Relaxed crystal structures

Pa2CoP2 (P63/mmc), relaxed in r2SCAN:
{"group": "P6_3/mmc", "cell": {"a": 3.898, "c": 14.144}, "sites": [["Pa", "4f", "1/3", "2/3", 0.6186], ["Co", "2b", 0, 0, 0.25], ["P", "2a", 0, 0, 0], ["P", "2c", "1/3", "2/3", 0.25]]}

Hf2NiP2 (P63/mmc), relaxed in r2SCAN:
{"group": "P6_3/mmc", "cell": {"a": 3.728, "c": 12.906}, "sites": [["Hf", "4f", "1/3", "2/3", 0.61], ["Ni", "2b", 0, 0, 0.25], ["P", "2a", 0, 0, 0], ["P", "2c", "1/3", "2/3", 0.25]]}

UFe2P2 (I4/mmm), relaxed in r2SCAN:
{"group": "I4/mmm", "cell": {"a": 3.948, "c": 9.141}, "sites": [["U", "2a", 0, 0, 0], ["Fe", "4d", 0, 0.5, 0.25], ["P", "4e", 0, 0, 0.3714]]}

UFe2P2 (I4/mmm), no spin, relaxed in r2SCAN:
{"group": "I4/mmm", "cell": {"a": 3.797, "c": 9.168}, "sites": [["U", "2a", 0, 0, 0], ["Fe", "4d", 0, 0.5, 0.25], ["P", "4e", 0, 0, 0.3759]]}

Re2SiP2 (P-4c2), no spin, relaxed in r2SCAN:
{"group": "P-4c2", "cell": {"a": 5.61, "c": 8.944}, "sites": [["Re", "2b", 0.5, 0.5, 0.25], ["Re", "2c", 0, 0, 0], ["Re", "4i", 0, 0.5, 0.1173], ["Si", "4f", 0.1657, 0.1657, 0.75], ["P", "8j", 0.3486, 0.2057, 0.0937]]}

Hf2BeP2 (P63/mmc), relaxed in r2SCAN:
{"group": "P6_3/mmc", "cell": {"a": 3.591, "c": 13.488}, "sites": [["Hf", "4f", "1/3", "2/3", 0.6216], ["Be", "2b", 0, 0, 0.25], ["P", "2a", 0, 0, 0], ["P", "2c", "1/3", "2/3", 0.25]]}

Hf2FeP2 (P63/mmc), no spin, relaxed in r2SCAN:
{"group": "P6_3/mmc", "cell": {"a": 3.884, "c": 11.762}, "sites": [["Hf", "4f", "1/3", "2/3", 0.6159], ["Fe", "2b", 0, 0, 0.25], ["P", "2a", 0, 0, 0], ["P", "2c", "1/3", "2/3", 0.25]]}

YOs2P2 (I4/mmm), relaxed in r2SCAN:
{"group": "I4/mmm", "cell": {"a": 4.08, "c": 9.504}, "sites": [["Y", "2a", 0, 0, 0], ["Os", "4d", 0, 0.5, 0.25], ["P", "4e", 0, 0, 0.3729]]}

LuFe2P2 (I4/mmm), relaxed in r2SCAN:
{"group": "I4/mmm", "cell": {"a": 3.77, "c": 9.245}, "sites": [["Lu", "2a", 0, 0, 0], ["Fe", "4d", 0, 0.5, 0.25], ["P", "4e", 0, 0, 0.3693]]}

LuFe2P2 (I4/mmm), relaxed in PBE:
{"group": "I4/mmm", "cell": {"a": 3.797, "c": 9.306}, "sites": [["Lu", "2a", 0, 0, 0], ["Fe", "4d", 0, 0.5, 0.25], ["P", "4e", 0, 0, 0.3701]]}

YFe2P2 (I4/mmm), relaxed in r2SCAN:
{"group": "I4/mmm", "cell": {"a": 3.816, "c": 9.55}, "sites": [["Y", "2a", 0, 0, 0], ["Fe", "4d", 0, 0.5, 0.25], ["P", "4e", 0, 0, 0.3661]]}

PaFe2P2 (I4/mmm), relaxed in r2SCAN:
{"group": "I4/mmm", "cell": {"a": 3.829, "c": 9.31}, "sites": [["Pa", "2a", 0, 0, 0], ["Fe", "4d", 0, 0.5, 0.25], ["P", "4e", 0, 0, 0.3712]]}

PaMn2P2 (I4/mmm), relaxed in r2SCAN:
{"group": "I4/mmm", "cell": {"a": 3.646, "c": 11.449}, "sites": [["Pa", "2a", 0, 0, 0], ["Mn", "4d", 0, 0.5, 0.25], ["P", "4e", 0, 0, 0.377]]}

ScFe2P2 (I4/mmm), relaxed in PBE:
{"group": "I4/mmm", "cell": {"a": 3.754, "c": 9.13}, "sites": [["Sc", "2a", 0, 0, 0], ["Fe", "4d", 0, 0.5, 0.25], ["P", "4e", 0, 0, 0.3731]]}
